Relaxed surfaces of La2SnO2Cl (P4/nmm)

Miller indices refer to the conventional cell with roughly a = 4.1 Å, c = 15.1 Å. A slab's termination, or an adsorbate's site, needn't be the most stable one. Unless it was free, the lattice is the bulk crystal's, which may come from another functional.

A (001) slab (2 Cl, 4 La, 4 O and 2 Sn atoms), relaxed in r2SCAN+rVV10:
12
Lattice="4.0788 0 0 0 4.0788 0 0 0 29.1385" pbc="T T F"
Cl 3.059 3.059 7.756
La 1.02 1.02 9.16
O 3.059 1.02 10.383
O 1.02 3.059 10.383
La 3.059 3.059 11.586
Sn 1.02 1.02 13.96
Sn 3.059 3.059 15.178
La 1.02 1.02 17.553
O 3.059 1.02 18.755
O 1.02 3.059 18.755
La 3.059 3.059 19.978
Cl 1.02 1.02 21.383

A (102) slab (6 Cl, 12 La, 12 O and 6 Sn atoms), relaxed in r2SCAN+rVV10 with the first 12 atoms held:
36
Lattice="4.0788 0 0 0 17.3595 0 0 0 25.4985" pbc="T T F"
Cl 3.059 2.603 11.42
Sn 3.059 11.545 11.56
O 3.059 7.431 11.68
O 3.059 16.746 12.018
La 1.02 8.495 12.247
La 1.02 0.467 12.593
La 3.059 5.392 12.905
La 3.059 14.724 13.252
O 1.02 6.473 13.48
O 1.02 15.787 13.818
Sn 1.02 11.674 13.939
Cl 1.02 3.256 14.078
Cl 3.059 4.566 7.827
O 3.059 9.232 8.116
O 3.059 1.369 8.461
La 1.02 10.264 8.61
Sn 3.059 13.189 8.575
La 1.02 2.413 8.942
La 3.059 7.24 9.319
La 3.059 16.707 9.654
O 1.02 8.288 9.827
O 1.02 0.357 10.174
Cl 1.02 5.131 10.541
Sn 1.02 13.689 10.591
Sn 3.059 9.529 14.907
Cl 3.059 0.728 14.957
O 3.059 5.502 15.324
O 3.059 14.931 15.671
La 1.02 6.511 15.844
La 1.02 15.978 16.179
La 3.059 3.446 16.556
Sn 1.02 10.03 16.924
La 3.059 12.954 16.889
O 1.02 4.49 17.037
O 1.02 13.986 17.383
Cl 1.02 1.293 17.672

A (112) slab (8 Cl, 16 La, 16 O and 8 Sn atoms), relaxed in r2SCAN+rVV10:
48
Lattice="5.7683 0 0 0 16.3731 0 0 0 25.8411" pbc="T T F"
La 0 11.07 8.099
Cl 0 4.905 8.18
La 2.884 3.64 8.41
O 1.334 9.526 8.772
O 4.434 9.526 8.772
Sn 2.884 13.217 8.846
O 1.532 2.084 9.051
O 4.237 2.084 9.051
Cl 2.884 6.528 9.183
Sn 0 14.401 9.351
La 0 7.781 9.608
La 2.884 0.351 9.902
La 2.884 9.982 10.434
La 0 2.534 10.733
Cl 2.884 3.826 11.32
O 1.435 8.365 11.418
O 4.333 8.365 11.418
Sn 0 12.231 11.358
O 1.451 0.895 11.694
O 4.317 0.895 11.694
Cl 0 5.473 11.818
Sn 2.884 13.426 11.797
La 2.884 6.738 12.338
La 0 15.651 12.65
La 0 8.967 13.191
La 2.884 1.507 13.503
Cl 0 2.771 14.023
Sn 2.884 11.192 14.044
O 1.451 7.35 14.147
O 4.317 7.35 14.147
O 1.435 16.252 14.423
O 4.333 16.252 14.423
Cl 2.884 4.419 14.521
Sn 0 12.387 14.483
La 0 5.71 15.108
La 2.884 14.635 15.407
La 2.884 7.894 15.939
La 0 0.463 16.233
Sn 0 10.216 16.49
Cl 2.884 1.717 16.658
O 1.532 6.161 16.79
O 4.237 6.161 16.79
Sn 2.884 11.4 16.995
O 1.334 15.092 17.069
O 4.434 15.092 17.069
La 2.884 4.605 17.431
Cl 0 3.34 17.661
La 0 13.548 17.742

A (203) slab (12 Cl, 24 La, 24 O and 12 Sn atoms), relaxed in r2SCAN+rVV10 with the first 28 atoms held:
72
Lattice="4.0788 0 0 0 32.9992 0 0 0 28.2176" pbc="T T F"
Cl 3.059 3.621 11.876
La 1.02 9.568 12.055
La 3.059 15.869 12.375
Cl 1.02 21.816 12.553
O 3.059 0.489 12.822
O 1.02 16.988 12.822
Sn 3.059 28.268 12.934
La 3.059 6.556 13.048
La 1.02 1.625 13.276
Sn 1.02 12.912 13.39
O 1.02 7.693 13.502
O 3.059 24.192 13.502
Cl 3.059 19.365 13.77
La 1.02 25.311 13.949
La 3.059 31.612 14.269
Cl 1.02 4.56 14.447
O 3.059 16.232 14.716
O 1.02 32.732 14.716
Sn 3.059 11.012 14.828
La 3.059 22.299 14.942
La 1.02 17.369 15.17
Sn 1.02 28.655 15.284
O 3.059 6.936 15.396
O 1.02 23.436 15.396
Cl 3.059 2.109 15.664
La 1.02 8.056 15.843
La 3.059 14.357 16.163
Cl 1.02 20.303 16.341
O 3.059 9.999 7.9
Cl 3.059 5.205 8.046
La 1.02 10.937 8.378
O 3.059 2.08 9.067
La 3.059 7.97 9.29
La 1.02 3.161 9.438
O 1.02 9.056 9.639
O 3.059 25.583 9.747
Sn 3.059 29.565 9.789
Cl 3.059 20.934 9.955
Sn 1.02 13.994 10.144
La 1.02 26.65 10.124
La 3.059 0.193 10.478
Cl 1.02 6.034 10.686
O 1.02 1.252 10.876
O 3.059 17.788 10.998
Sn 3.059 12.178 11.139
La 3.059 23.723 11.17
La 1.02 18.83 11.319
O 3.059 8.414 11.563
O 1.02 24.852 11.565
Sn 1.02 30.302 11.729
Sn 3.059 26.622 16.488
O 1.02 15.511 16.654
O 3.059 32.071 16.652
La 3.059 5.095 16.898
La 1.02 0.202 17.047
Sn 1.02 11.747 17.079
O 1.02 6.137 17.22
O 3.059 22.673 17.342
Cl 3.059 17.891 17.531
La 1.02 23.731 17.739
Sn 3.059 9.931 18.073
La 3.059 30.274 18.094
Cl 1.02 2.99 18.263
Sn 1.02 27.359 18.428
O 1.02 31.34 18.471
O 3.059 14.869 18.579
La 3.059 20.764 18.78
La 1.02 15.955 18.928
O 1.02 21.844 19.151
La 3.059 12.987 19.839
Cl 1.02 18.72 20.172
O 1.02 13.925 20.318

A (203) slab (12 Cl, 24 La, 24 O and 12 Sn atoms), relaxed in r2SCAN+rVV10 with the first 32 atoms held:
72
Lattice="4.0788 0 0 0 32.9992 0 0 0 27.6845" pbc="T T F"
O 3.059 2.001 11.608
O 1.02 18.501 11.608
Sn 3.059 29.781 11.72
La 3.059 8.068 11.834
La 1.02 3.138 12.062
Sn 1.02 14.425 12.176
O 1.02 9.205 12.288
O 3.059 25.705 12.288
Cl 3.059 20.877 12.557
La 1.02 26.824 12.735
La 3.059 0.126 13.055
Cl 1.02 6.072 13.234
O 1.02 1.245 13.502
O 3.059 17.744 13.502
Sn 3.059 12.525 13.614
La 3.059 23.812 13.729
La 1.02 18.881 13.956
Sn 1.02 30.168 14.07
O 3.059 8.449 14.182
O 1.02 24.948 14.182
Cl 3.059 3.621 14.451
La 1.02 9.568 14.629
La 3.059 15.869 14.949
Cl 1.02 21.816 15.128
O 3.059 0.489 15.396
O 1.02 16.988 15.396
Sn 3.059 28.268 15.508
La 3.059 6.556 15.623
La 1.02 1.625 15.85
Sn 1.02 12.912 15.964
O 1.02 7.693 16.076
O 3.059 24.192 16.076
O 3.059 3.708 7.899
La 1.02 4.632 8.437
O 3.059 27.103 8.555
Sn 3.059 31.094 8.562
Cl 3.059 22.419 8.781
La 1.02 28.185 8.94
La 3.059 1.618 9.304
Cl 1.02 7.4 9.351
O 1.02 2.69 9.67
O 3.059 19.306 9.773
La 3.059 25.251 9.964
La 1.02 20.4 10.137
Sn 3.059 13.811 10.229
O 1.02 26.35 10.36
O 3.059 9.946 10.49
Sn 1.02 31.801 10.524
Cl 3.059 5.044 10.749
La 1.02 10.933 10.743
La 3.059 17.424 11.171
Cl 1.02 23.292 11.405
Cl 3.059 19.4 16.28
La 1.02 25.269 16.513
Cl 1.02 4.649 16.935
La 3.059 31.76 16.941
Sn 3.059 10.892 17.16
O 1.02 32.747 17.194
O 3.059 16.343 17.324
La 3.059 22.292 17.547
Sn 1.02 28.882 17.455
La 1.02 17.442 17.721
O 1.02 23.386 17.911
O 3.059 7.004 18.015
Cl 3.059 2.293 18.334
La 1.02 8.076 18.38
La 3.059 14.507 18.745
Cl 1.02 20.274 18.903
Sn 1.02 11.599 19.122
O 1.02 15.59 19.129
La 3.059 5.062 19.247
O 1.02 5.986 19.786

A (100) slab (6 Cl, 12 La, 12 O and 6 Sn atoms), relaxed in r2SCAN+rVV10 with the first 12 atoms held:
36
Lattice="4.0788 0 0 0 15.3233 0 0 0 25.837" pbc="T T F"
La 1.02 2.985 11.899
O 3.059 4.19 11.899
Cl 1.02 6.749 11.899
La 1.02 9.909 11.899
O 3.059 11.133 11.899
Sn 1.02 14.708 11.899
Sn 3.059 0.616 13.938
O 1.02 4.19 13.938
La 3.059 5.414 13.938
Cl 3.059 8.574 13.938
O 1.02 11.133 13.938
La 3.059 12.338 13.938
Cl 1.02 6.769 7.742
O 3.059 10.763 7.777
La 1.02 2.949 7.94
O 3.059 3.907 7.861
La 1.02 9.75 7.954
Sn 1.02 14.779 8.482
O 1.02 4.2 9.828
La 3.059 5.404 9.762
O 1.02 11.046 9.815
La 3.059 12.253 9.762
Cl 3.059 8.514 9.945
Sn 3.059 0.808 10.071
Sn 1.02 14.515 15.766
Cl 1.02 6.809 15.892
O 3.059 4.277 16.022
O 3.059 11.123 16.009
La 1.02 3.07 16.075
La 1.02 9.919 16.075
Sn 3.059 0.544 17.355
La 3.059 5.573 17.883
La 3.059 12.375 17.897
O 1.02 11.416 17.976
O 1.02 4.56 18.06
Cl 3.059 8.554 18.094

A (101) slab (6 Cl, 12 La, 12 O and 6 Sn atoms), relaxed in r2SCAN+rVV10 with the first 14 atoms held:
36
Lattice="4.0788 0 0 0 15.8569 0 0 0 27.2797" pbc="T T F"
O 1.02 9.972 11.577
O 3.059 2.738 11.762
La 1.02 3.921 12.076
Sn 3.059 13.426 12.496
Cl 1.02 6.974 12.889
La 3.059 1.049 13.422
O 3.059 9.447 13.547
O 1.02 2.213 13.732
La 1.02 10.612 13.857
Cl 3.059 4.686 14.391
Sn 1.02 14.091 14.784
La 3.059 7.739 15.203
O 1.02 8.922 15.518
O 3.059 1.689 15.703
O 3.059 4.017 7.857
La 1.02 4.988 8.29
Cl 1.02 7.872 8.848
Sn 3.059 14.425 9.178
La 3.059 2.107 9.514
O 1.02 3.214 9.744
O 3.059 10.577 9.7
La 1.02 11.596 9.91
Cl 3.059 5.675 10.526
Sn 1.02 15.324 11.054
La 3.059 8.813 11.171
La 1.02 2.847 16.109
Sn 3.059 12.193 16.226
Cl 1.02 5.985 16.754
La 3.059 0.065 17.37
O 3.059 8.447 17.536
O 1.02 1.083 17.579
La 1.02 9.553 17.765
Sn 1.02 13.093 18.102
Cl 3.059 3.788 18.432
La 3.059 6.672 18.99
O 1.02 7.643 19.422
